Relaxed crystal structures

SrAuIn3 (I4mm), relaxed in r2SCAN:
{"group": "I4mm", "cell": {"a": 4.602, "c": 12.459}, "sites": [["Sr", "2a", 0, 0, 0], ["Au", "2a", 0, 0, 0.6031], ["In", "2a", 0, 0, 0.3868], ["In", "4b", 0, 0.5, 0.2343]]}

SrAu4Ga4 (I422), relaxed in r2SCAN:
{"group": "I422", "cell": {"a": 8.8, "c": 4.921}, "sites": [["Sr", "2a", 0, 0, 0], ["Au", "8j", 0.1799, 0.6799, 0.25], ["Ga", "8j", 0.3864, 0.8864, 0.25]]}

SrAu4Ga4 (P4/nbm), relaxed in r2SCAN:
{"group": "P4/nbm", "origin": 2, "cell": {"a": 8.791, "c": 4.917}, "sites": [["Sr", "2a", 0.25, 0.25, 0], ["Au", "8m", 0.5697, 0.4303, 0.2564], ["Ga", "8m", 0.3633, 0.6367, 0.2473]]}

SrAu4In4 (P4/nbm), relaxed in r2SCAN:
{"group": "P4/nbm", "origin": 2, "cell": {"a": 8.962, "c": 5.549}, "sites": [["Sr", "2a", 0.25, 0.25, 0], ["Au", "8m", 0.5972, 0.4028, 0.1579], ["In", "8m", 0.395, 0.605, 0.3418]]}

SrAg4In4 (P4/nbm), relaxed in r2SCAN:
{"group": "P4/nbm", "origin": 2, "cell": {"a": 8.862, "c": 5.64}, "sites": [["Sr", "2a", 0.25, 0.25, 0], ["Ag", "8m", 0.6036, 0.3964, 0.1324], ["In", "8m", 0.3996, 0.6004, 0.3611]]}
